Relaxed structures from a DFT study of interstitial Na at the intrinsic stacking fault on (111) in BN (F-43m)

They can include metastable forms and reference structures, such as a clean host or a free molecule. Learned potentials proposed many of the starting structures, and made any amorphous part.

A guest at one site (B132N132Na, charge +1), relaxed in r2SCAN:
265
Lattice="7.6573 -4.4209 0 0 8.8419 0 0 0 22.9619" pbc="T T T"
N 6.313 -2.171 1.513
N 2.619 -0.038 1.483
N 5.11 0.01 1.542
N 7.647 -0.001 1.542
N 6.388 2.202 1.541
N 1.277 2.287 1.483
N 3.898 2.25 1.513
N 2.563 4.42 1.542
N 5.101 4.431 1.542
N 7.591 4.383 1.483
N 1.277 6.552 1.513
N 3.823 6.623 1.542
B 7.483 -2.847 1.987
B 2.727 1.574 1.987
B 1.277 7.904 1.987
B 3.852 -0.75 2.061
B 6.366 -0.708 2.07
B 7.64 1.446 2.07
B 5.138 1.472 2.07
B 1.277 3.711 2.061
B 3.844 3.713 2.07
B 6.358 3.671 2.061
B 2.571 5.867 2.07
B 5.072 5.893 2.07
Na 1.277 0.737 2.605
N 3.826 -0.735 3.637
N 6.371 -0.727 3.638
N 5.119 1.477 3.638
N 7.654 1.46 3.638
N 1.277 3.68 3.637
N 3.839 3.694 3.638
N 6.385 3.686 3.637
N 2.557 5.881 3.638
N 5.091 5.898 3.638
N 7.585 -2.905 3.7
N 2.625 1.515 3.7
N 1.277 8.021 3.7
B 5.1 -1.47 4.167
B 7.64 -1.449 4.186
B 3.859 0.74 4.186
B 6.382 0.737 4.169
B 7.646 2.92 4.186
B 2.571 2.972 4.186
B 5.111 2.951 4.167
B 1.277 5.151 4.167
B 3.829 5.158 4.169
B 6.351 5.161 4.186
B 2.565 7.34 4.186
B 1.277 0.737 4.389
N 2.561 -1.479 5.742
N 5.107 -1.475 5.728
N 3.838 0.733 5.742
N 6.382 0.737 5.73
N 5.104 2.946 5.728
N 7.65 2.942 5.742
N 0 2.957 5.742
N 2.554 2.957 5.742
N 1.277 5.159 5.728
N 3.829 5.158 5.73
N 6.373 5.154 5.742
N 1.277 0.737 5.819
B 3.835 -2.214 6.263
B 6.378 -2.209 6.263
B 2.578 -0.014 6.29
B 5.112 -0.003 6.262
B 1.277 2.239 6.29
B 3.832 2.212 6.263
B 6.376 2.206 6.263
B 0 4.428 6.262
B 2.553 4.428 6.262
B 5.099 4.418 6.262
B 7.633 4.406 6.29
B 1.277 6.628 6.263
N 3.833 -2.212 7.816
N 6.381 -2.21 7.815
N 2.56 -0.004 7.827
N 5.108 -0.002 7.815
N 1.277 2.219 7.827
N 3.829 2.211 7.815
N 6.378 2.209 7.816
N 0.001 4.425 7.815
N 2.553 4.425 7.815
N 5.102 4.419 7.815
N 7.65 4.417 7.827
N 1.277 6.631 7.815
B 7.654 -2.945 8.345
B 3.836 -0.741 8.346
B 6.383 -0.736 8.34
B 2.556 1.476 8.345
B 5.105 1.472 8.34
B 7.656 1.474 8.34
B 1.277 3.692 8.346
B 3.828 3.685 8.34
B 6.375 3.68 8.346
B 2.554 5.895 8.34
B 5.105 5.893 8.34
B 1.277 8.101 8.345
N 5.106 -2.948 9.893
N 1.277 -0.738 9.894
N 3.832 -0.738 9.895
N 6.382 -0.737 9.892
N 0 1.474 9.894
N 2.553 1.474 9.894
N 5.105 1.473 9.892
N 1.277 3.687 9.895
N 3.828 3.684 9.892
N 6.379 3.683 9.895
N 0 5.895 9.893
N 2.553 5.895 9.893
B 2.554 -1.474 10.421
B 5.107 -1.474 10.421
B 1.277 0.737 10.42
B 3.83 0.736 10.421
B 6.381 0.737 10.419
B 0 2.949 10.421
B 2.553 2.949 10.421
B 5.104 2.946 10.421
B 1.277 5.159 10.421
B 3.829 5.158 10.419
B 6.38 5.157 10.421
B -0.001 7.368 10.421
N 6.381 -3.684 11.987
N 2.553 -1.474 11.987
N 5.106 -1.474 11.987
N 1.277 0.737 11.986
N 3.829 0.737 11.987
N 6.381 0.737 11.986
N 0 2.948 11.987
N 2.553 2.948 11.987
N 5.105 2.947 11.987
N 1.277 5.159 11.987
N 3.829 5.158 11.986
N 0 7.368 11.987
B 5.105 -2.947 12.514
B 1.277 -0.737 12.514
B 3.829 -0.737 12.514
B 6.382 -0.737 12.514
B 0 1.474 12.514
B 2.553 1.474 12.514
B 5.105 1.474 12.514
B 1.277 3.684 12.514
B 3.829 3.684 12.514
B 6.381 3.684 12.514
B 0 5.895 12.514
B 2.553 5.895 12.514
N 5.105 -2.947 14.083
N 1.277 -0.737 14.083
N 3.829 -0.737 14.083
N 6.381 -0.737 14.083
N 0 1.474 14.083
N 2.553 1.474 14.083
N 5.105 1.474 14.083
N 1.277 3.684 14.083
N 3.829 3.684 14.083
N 6.381 3.684 14.083
N 0 5.895 14.083
N 2.553 5.895 14.083
B 6.381 -3.684 14.603
B 2.553 -1.474 14.603
B 5.105 -1.474 14.603
B 1.277 0.737 14.603
B 3.829 0.737 14.603
B 6.381 0.737 14.603
B 0 2.947 14.603
B 2.553 2.947 14.603
B 5.105 2.947 14.603
B 1.277 5.158 14.603
B 3.829 5.158 14.603
B 0 7.368 14.603
N 6.382 -3.684 16.163
N 2.553 -1.474 16.163
N 5.105 -1.474 16.163
N 1.277 0.737 16.163
N 3.829 0.737 16.163
N 6.381 0.737 16.163
N 0 2.947 16.163
N 2.553 2.947 16.163
N 5.105 2.947 16.163
N 1.277 5.158 16.163
N 3.829 5.158 16.163
N 0.001 7.368 16.163
B 3.829 -2.21 16.678
B 6.381 -2.21 16.678
B 0.001 0 16.678
B 2.553 0 16.678
B 5.105 0 16.678
B 1.277 2.21 16.678
B 3.829 2.211 16.678
B 6.382 2.211 16.678
B 0 4.421 16.678
B 2.553 4.421 16.678
B 5.105 4.421 16.678
B 1.277 6.631 16.678
N 3.828 -2.21 18.241
N 6.381 -2.21 18.242
N 0.001 0 18.242
N 2.552 0 18.242
N 5.105 0.001 18.241
N 1.277 2.21 18.242
N 3.829 2.211 18.242
N 6.382 2.211 18.241
N 0 4.42 18.241
N 2.553 4.42 18.241
N 5.106 4.421 18.241
N 1.277 6.631 18.242
B 5.104 -2.947 18.754
B 1.277 -0.737 18.755
B 3.828 -0.736 18.753
B 6.38 -0.736 18.754
B 0 1.474 18.755
B 2.553 1.474 18.755
B 5.106 1.474 18.754
B 1.277 3.683 18.753
B 3.83 3.685 18.754
B 6.382 3.685 18.753
B 0 5.893 18.754
B 2.553 5.893 18.754
N 5.103 -2.945 20.321
N 1.277 -0.738 20.323
N 3.827 -0.736 20.32
N 6.379 -0.736 20.321
N 0 1.474 20.323
N 2.554 1.474 20.323
N 5.108 1.475 20.321
N 1.277 3.682 20.32
N 3.832 3.685 20.321
N 6.383 3.685 20.32
N 0.001 5.892 20.321
N 2.553 5.892 20.321
B 6.378 -3.682 20.829
B 5.1 -1.47 20.83
B 7.654 -1.472 20.829
B 1.277 0.737 20.836
B 3.833 0.739 20.829
B 6.381 0.737 20.834
B 2.557 2.949 20.829
B 5.111 2.951 20.83
B 1.277 5.151 20.83
B 3.829 5.158 20.834
B 0.001 7.364 20.829
B 2.553 7.364 20.829
N 6.373 -3.678 22.399
N 5.095 -1.468 22.401
N 7.648 -1.469 22.399
N 1.277 0.737 22.411
N 3.838 0.743 22.399
N 6.381 0.737 22.409
N 2.562 2.952 22.399
N 5.115 2.953 22.401
N 1.277 5.146 22.401
N 3.829 5.158 22.409
N 0.001 7.358 22.399
N 2.552 7.358 22.399
B 6.361 -2.199 22.893
B 2.569 -0.009 22.898
B 5.107 0.005 22.923
B 7.652 -0.001 22.923
B 1.277 2.229 22.898
B 3.849 2.222 22.893
B 6.385 2.206 22.923
B 2.558 4.42 22.923
B 5.103 4.426 22.923
B 7.642 4.412 22.898
B 1.277 6.608 22.893
B 3.826 6.627 22.923

A guest at one site (B132N132Na, charge +1), relaxed in r2SCAN:
265
Lattice="7.6573 -4.4209 0 0 8.8419 0 0 0 22.9619" pbc="T T T"
B 3.829 -2.21 -0.001
B 6.381 -2.211 -0.001
B 2.552 0 -0.002
B 1.276 2.21 -0.002
B 3.828 2.21 -0.002
B 6.381 2.21 -0.001
B 0.001 4.421 -0.001
B 5.104 4.421 -0.001
B 1.276 6.632 -0.001
N 3.829 -2.21 1.552
N 6.381 -2.211 1.552
N 0 0 1.551
N 2.552 0.001 1.551
N 5.105 0 1.551
N 1.276 2.21 1.551
N 3.828 2.21 1.551
N 6.381 2.21 1.552
N 0 4.421 1.552
N 2.552 4.421 1.551
N 5.104 4.421 1.552
N 1.276 6.632 1.552
B 5.105 -2.947 2.071
B 1.276 -0.737 2.071
B 3.829 -0.737 2.071
B 6.381 -0.737 2.071
B 0 1.474 2.071
B 2.552 1.474 2.071
B 5.105 1.474 2.071
B 1.276 3.684 2.071
B 3.828 3.684 2.071
B 6.381 3.684 2.071
B 0 5.895 2.071
B 2.552 5.895 2.071
N 5.105 -2.947 3.627
N 1.276 -0.737 3.627
N 3.829 -0.737 3.627
N 6.381 -0.737 3.627
N 0 1.474 3.627
N 2.552 1.474 3.628
N 5.105 1.474 3.627
N 1.276 3.684 3.627
N 3.828 3.684 3.627
N 6.381 3.684 3.627
N 0 5.895 3.627
N 2.552 5.895 3.627
B 6.381 -3.684 4.145
B 2.552 -1.474 4.145
B 5.105 -1.473 4.145
B 1.276 0.737 4.145
B 3.829 0.737 4.145
B 6.381 0.737 4.145
B 0 2.947 4.145
B 2.552 2.947 4.145
B 5.105 2.947 4.145
B 1.276 5.158 4.145
B 3.829 5.158 4.145
B 0 7.368 4.145
N 6.381 -3.684 5.704
N 2.552 -1.474 5.704
N 5.105 -1.474 5.704
N 1.276 0.737 5.705
N 3.829 0.737 5.705
N 6.381 0.737 5.704
N 0 2.948 5.704
N 2.552 2.947 5.705
N 5.105 2.948 5.704
N 1.276 5.158 5.704
N 3.829 5.158 5.704
N 0 7.368 5.704
B 3.829 -2.211 6.219
B 6.381 -2.21 6.219
B 0 0 6.219
B 2.552 0 6.219
B 5.105 0 6.219
B 1.276 2.211 6.219
B 3.829 2.211 6.219
B 6.381 2.211 6.219
B -0.001 4.421 6.219
B 2.552 4.421 6.219
B 5.105 4.421 6.219
B 1.276 6.631 6.219
N 6.38 -2.21 7.782
N 0 0 7.782
N 2.552 -0.001 7.782
N 5.105 0 7.782
N 7.656 0.001 7.782
N 1.275 2.211 7.782
N 3.829 2.211 7.782
N 6.382 2.211 7.782
N 2.552 4.421 7.782
N 5.106 4.422 7.782
N 1.276 6.63 7.782
N 3.829 6.63 7.782
B 5.105 -2.947 8.295
B 7.655 -2.946 8.293
B 3.829 -0.739 8.293
B 6.381 -0.736 8.295
B 2.552 1.474 8.293
B 5.107 1.474 8.293
B 1.275 3.686 8.293
B 3.83 3.686 8.293
B 6.381 3.685 8.295
B 0 5.895 8.295
B 2.552 5.894 8.295
B 1.276 8.103 8.293
N 5.105 -2.947 9.863
N 7.653 -2.947 9.858
N 3.83 -0.74 9.858
N 6.381 -0.737 9.863
N 2.552 1.474 9.856
N 5.109 1.474 9.858
N 1.274 3.687 9.858
N 3.831 3.687 9.858
N 6.381 3.684 9.863
N 0 5.895 9.863
N 2.552 5.895 9.863
N 1.275 8.101 9.858
B 5.108 -1.476 10.378
B 7.656 -1.473 10.375
B 1.269 0.733 10.365
B 3.836 0.733 10.365
B 6.384 0.736 10.378
B 5.106 2.948 10.375
B 7.654 2.945 10.378
B 2.552 2.956 10.365
B 1.276 5.161 10.378
B 3.829 5.161 10.378
B 6.378 5.156 10.378
B 2.552 7.367 10.375
N 1.264 0.73 11.935
N 3.841 0.73 11.935
N 2.552 2.962 11.935
N 5.109 -1.477 11.964
N 7.655 -1.472 11.962
N 6.386 0.735 11.964
N 5.107 2.949 11.962
N 7.653 2.944 11.965
N 1.275 5.163 11.964
N 3.829 5.163 11.964
N 6.376 5.156 11.965
N 2.552 7.366 11.962
B 2.552 1.474 12.402
B 5.105 -2.947 12.49
B 7.646 -2.946 12.466
B 3.834 -0.747 12.466
B 6.383 -0.738 12.489
B 5.116 1.474 12.466
B 1.27 3.694 12.466
B 3.835 3.694 12.466
B 6.379 3.683 12.489
B 0 5.895 12.49
B 2.552 5.897 12.489
B 1.271 8.095 12.466
N 2.552 1.474 13.888
N 7.626 -2.952 14.061
N 5.105 -2.947 14.081
N 3.849 -0.761 14.061
N 6.391 -0.742 14.083
N 5.136 1.469 14.061
N 1.265 3.714 14.061
N 3.84 3.714 14.061
N 6.371 3.679 14.083
N 0 5.895 14.081
N 2.552 5.906 14.083
N 1.256 8.081 14.061
B 1.154 0.667 14.499
B 3.95 0.667 14.499
B 2.552 3.088 14.499
B 2.552 -1.473 14.606
B 5.125 -1.491 14.611
B 6.406 0.728 14.611
B 0 2.947 14.606
B 5.104 2.947 14.606
B 7.637 2.93 14.611
B 6.356 5.149 14.611
B 1.271 5.183 14.611
B 3.833 5.183 14.611
Na 2.552 1.474 15.63
N 5.122 -1.491 16.184
N 7.637 -1.462 16.187
N 1.137 0.657 16.247
N 3.968 0.657 16.247
N 6.404 0.731 16.184
N 7.64 2.93 16.184
N 5.125 2.959 16.187
N 2.552 3.108 16.247
N 1.27 5.181 16.184
N 3.835 5.181 16.184
N 6.358 5.152 16.184
N 2.552 7.345 16.187
B 3.846 -2.214 16.714
B 6.369 -2.224 16.714
B 5.172 -0.039 16.739
B 6.393 2.197 16.714
B 0.005 4.438 16.714
B 5.099 4.438 16.714
B 7.59 4.382 16.739
B 2.552 4.498 16.739
B 1.259 6.628 16.714
B 2.552 -0.126 16.806
B 1.167 2.274 16.806
B 3.938 2.274 16.806
N 3.833 -2.208 18.277
N 6.381 -2.216 18.277
N 2.552 -0.017 18.304
N 5.127 -0.013 18.296
N 1.261 2.219 18.304
N 3.844 2.219 18.304
N 6.381 2.205 18.277
N 0.005 4.424 18.277
N 2.552 4.446 18.296
N 5.1 4.424 18.277
N 7.635 4.408 18.296
N 1.272 6.634 18.277
B 7.64 -2.957 18.821
B 5.105 -2.947 18.806
B 3.846 -0.747 18.82
B 6.391 -0.742 18.815
B 2.552 1.474 18.81
B 5.122 1.464 18.82
B 1.276 3.704 18.82
B 3.829 3.704 18.82
B 6.371 3.679 18.815
B 0 5.895 18.806
B 2.552 5.906 18.815
B 1.259 8.095 18.82
N 7.653 -2.95 20.365
N 5.105 -2.947 20.359
N 3.833 -0.739 20.365
N 6.388 -0.741 20.364
N 2.552 1.474 20.356
N 5.109 1.471 20.365
N 1.277 3.689 20.365
N 3.828 3.689 20.365
N 6.374 3.68 20.364
N 0 5.895 20.359
N 2.552 5.902 20.364
N 1.272 8.103 20.365
B 2.552 -1.473 20.889
B 5.109 -1.476 20.888
B 1.273 0.735 20.886
B 3.831 0.735 20.886
B 6.385 0.735 20.888
B 0.001 2.947 20.889
B 5.104 2.947 20.889
B 7.653 2.945 20.888
B 2.552 2.951 20.886
B 1.276 5.162 20.888
B 3.828 5.162 20.888
B 6.377 5.155 20.888
N 2.552 -1.472 22.439
N 5.106 -1.474 22.438
N 1.276 0.737 22.436
N 3.828 0.737 22.436
N 6.382 0.736 22.438
N 0.001 2.947 22.439
N 2.552 2.947 22.436
N 5.104 2.947 22.439
N 7.656 2.947 22.438
N 1.276 5.159 22.438
N 3.828 5.159 22.438
N 6.38 5.157 22.438
B 7.657 -4.421 22.959
B 5.105 0 22.959
B 2.552 4.422 22.959

A guest at one site (B132N132Na, charge +1), relaxed in r2SCAN:
265
Lattice="7.6573 -4.4209 0 0 8.8419 0 0 0 22.9619" pbc="T T T"
N 6.375 -2.207 1.521
N 2.554 -0.001 1.523
N 5.104 0.002 1.527
N 7.656 -0.001 1.527
N 1.276 2.213 1.523
N 3.834 2.214 1.521
N 6.383 2.21 1.527
N 2.553 4.42 1.527
N 5.105 4.423 1.527
N 7.655 4.42 1.523
N 1.276 6.625 1.521
N 3.827 6.631 1.527
B 5.102 -2.945 2.037
B 7.649 -2.942 2.026
B 3.829 -0.737 2.037
B 6.377 -0.735 2.037
B 2.56 1.479 2.026
B 5.108 1.476 2.037
B 1.276 3.685 2.037
B 3.832 3.686 2.037
B 6.38 3.684 2.037
B 0 5.891 2.037
B 2.552 5.891 2.037
B 1.276 8.096 2.026
N 5.1 -2.945 3.611
N 7.644 -2.939 3.584
N 3.831 -0.738 3.611
N 6.376 -0.733 3.611
N 2.566 1.482 3.584
N 5.11 1.476 3.611
N 1.276 3.687 3.611
N 3.833 3.687 3.611
N 6.379 3.683 3.611
N 0 5.889 3.611
N 2.553 5.889 3.611
N 1.276 8.09 3.584
B 1.276 0.737 4.041
B 5.106 -1.474 4.13
B 7.648 -1.465 4.107
B 3.841 0.741 4.107
B 6.381 0.737 4.129
B 5.104 2.947 4.13
B 7.654 2.935 4.107
B 2.562 2.956 4.107
B 1.276 5.159 4.13
B 3.829 5.158 4.129
B 6.369 5.162 4.107
B 2.555 7.356 4.107
N 1.276 0.737 5.519
N 5.114 -1.478 5.712
N 7.645 -1.446 5.69
N 3.859 0.734 5.69
N 6.381 0.737 5.709
N 5.096 2.942 5.712
N 7.639 2.923 5.69
N 2.565 2.975 5.69
N 1.276 5.168 5.712
N 3.829 5.158 5.709
N 6.351 5.155 5.69
N 2.57 7.344 5.69
B 2.672 -0.069 6.125
B 1.276 2.349 6.125
B 7.538 4.352 6.125
B 6.381 -2.21 6.234
B 5.129 -0.008 6.237
B 7.652 0.025 6.237
B 3.829 2.211 6.234
B 6.362 2.194 6.237
B 2.557 4.446 6.237
B 5.081 4.413 6.237
B 1.276 6.631 6.234
B 3.847 6.615 6.237
Na 1.276 0.737 7.262
N 6.36 -2.198 7.815
N 5.128 -0.005 7.811
N 7.65 0.023 7.811
N 3.849 2.223 7.815
N 6.365 2.193 7.811
N 2.559 4.444 7.811
N 5.081 4.416 7.811
N 1.276 6.608 7.815
N 3.845 6.614 7.811
N 2.692 -0.08 7.875
N 1.276 2.372 7.875
N 7.518 4.341 7.875
B 6.386 -0.719 8.341
B 5.117 1.461 8.341
B 7.64 1.47 8.341
B 3.823 3.702 8.341
B 2.57 5.891 8.341
B 5.092 5.882 8.341
B 7.547 -2.883 8.434
B 3.896 -0.775 8.366
B 2.663 1.538 8.434
B 6.314 3.646 8.366
B 1.276 3.762 8.366
B 1.276 7.978 8.434
N 7.642 -2.938 9.931
N 3.851 -0.749 9.922
N 6.386 -0.734 9.904
N 2.568 1.483 9.93
N 5.105 1.469 9.904
N 7.653 1.476 9.904
N 1.276 3.71 9.922
N 3.824 3.687 9.904
N 6.359 3.672 9.922
N 2.557 5.897 9.904
N 5.105 5.89 9.904
N 1.276 8.088 9.93
B 5.114 -1.479 10.446
B 1.276 0.737 10.44
B 6.381 0.737 10.438
B 5.095 2.942 10.446
B 1.276 5.169 10.446
B 3.829 5.158 10.438
B 2.57 -1.484 10.452
B 3.846 0.727 10.452
B 7.64 2.937 10.452
B 0 2.968 10.452
B 2.553 2.968 10.452
B 6.363 5.148 10.452
N 2.557 -1.475 12.008
N 5.111 -1.477 12.007
N 1.276 0.737 11.998
N 3.832 0.734 12.008
N 6.381 0.737 12.003
N 5.099 2.944 12.007
N 7.653 2.946 12.008
N 0.001 2.952 12.008
N 2.552 2.952 12.008
N 1.276 5.165 12.007
N 3.829 5.158 12.003
N 6.377 5.155 12.008
B 7.656 -2.946 12.536
B 3.833 -0.739 12.54
B 6.382 -0.735 12.54
B 2.554 1.475 12.536
B 5.105 1.473 12.54
B 7.656 1.474 12.54
B 1.276 3.689 12.54
B 3.828 3.685 12.54
B 6.377 3.682 12.54
B 2.554 5.895 12.54
B 5.104 5.894 12.54
B 1.276 8.103 12.536
N 5.104 -2.948 14.101
N 1.276 -0.737 14.097
N 3.83 -0.737 14.101
N 6.381 -0.736 14.101
N 0 1.474 14.097
N 2.552 1.474 14.097
N 5.105 1.473 14.101
N 1.276 3.686 14.101
N 3.828 3.685 14.101
N 6.38 3.684 14.101
N -0.001 5.895 14.101
N 2.553 5.895 14.101
B 6.381 -3.684 14.625
B 2.553 -1.474 14.625
B 5.105 -1.474 14.626
B 1.276 0.737 14.624
B 3.829 0.737 14.625
B 6.381 0.737 14.627
B 0 2.948 14.625
B 2.552 2.948 14.625
B 5.104 2.947 14.626
B 1.276 5.159 14.626
B 3.829 5.158 14.627
B -0.001 7.368 14.625
N 6.381 -3.684 16.177
N 2.552 -1.473 16.177
N 5.105 -1.474 16.178
N 1.276 0.737 16.176
N 3.828 0.737 16.177
N 6.381 0.737 16.178
N 0 2.947 16.177
N 2.552 2.947 16.177
N 5.105 2.947 16.178
N 1.276 5.158 16.178
N 3.829 5.158 16.178
N 0 7.369 16.177
B 3.829 -2.21 16.698
B 6.381 -2.21 16.698
B 0 0 16.697
B 2.552 0 16.697
B 5.105 0 16.698
B 1.276 2.211 16.697
B 3.829 2.211 16.698
B 6.381 2.211 16.698
B 0 4.421 16.698
B 2.552 4.421 16.698
B 5.105 4.421 16.698
B 1.276 6.632 16.698
N 3.828 -2.21 18.254
N 6.381 -2.21 18.254
N 0 0 18.253
N 2.552 0 18.253
N 5.105 0 18.254
N 1.276 2.21 18.253
N 3.829 2.211 18.254
N 6.381 2.211 18.254
N 0 4.421 18.254
N 2.552 4.421 18.254
N 5.105 4.421 18.254
N 1.276 6.632 18.254
B 5.105 -2.947 18.771
B 1.276 -0.737 18.771
B 3.828 -0.736 18.771
B 6.381 -0.737 18.771
B 0 1.474 18.771
B 2.552 1.474 18.771
B 5.105 1.474 18.771
B 1.276 3.684 18.771
B 3.829 3.684 18.771
B 6.381 3.684 18.771
B 0 5.895 18.771
B 2.552 5.895 18.771
N 5.105 -2.947 20.331
N 1.276 -0.737 20.33
N 3.828 -0.736 20.33
N 6.381 -0.736 20.331
N 0 1.474 20.331
N 2.552 1.474 20.331
N 5.105 1.474 20.331
N 1.276 3.684 20.33
N 3.829 3.684 20.331
N 6.381 3.685 20.33
N 0 5.894 20.331
N 2.552 5.894 20.331
B 6.381 -3.684 20.845
B 2.552 -1.474 20.845
B 5.104 -1.473 20.845
B 1.276 0.737 20.846
B 3.829 0.737 20.845
B 6.381 0.737 20.846
B 0 2.948 20.845
B 2.553 2.948 20.845
B 5.106 2.948 20.845
B 1.276 5.157 20.845
B 3.829 5.158 20.846
B 0 7.368 20.845
N 6.38 -3.683 22.408
N 2.552 -1.474 22.408
N 5.103 -1.472 22.408
N 7.656 -1.473 22.408
N 1.276 0.737 22.408
N 3.829 0.738 22.408
N 6.381 0.737 22.409
N 2.553 2.948 22.408
N 5.107 2.948 22.408
N 1.276 5.156 22.408
N 3.829 5.158 22.409
N 0 7.368 22.408
B 7.656 -4.421 22.92
B 3.828 -2.21 22.921
B 6.378 -2.209 22.919
B 2.553 0 22.92
B 5.104 0.001 22.921
B 1.276 2.212 22.92
B 3.831 2.212 22.919
B 6.382 2.211 22.921
B 0 4.42 22.921
B 2.553 4.42 22.921
B 5.105 4.422 22.921
B 1.276 6.628 22.919
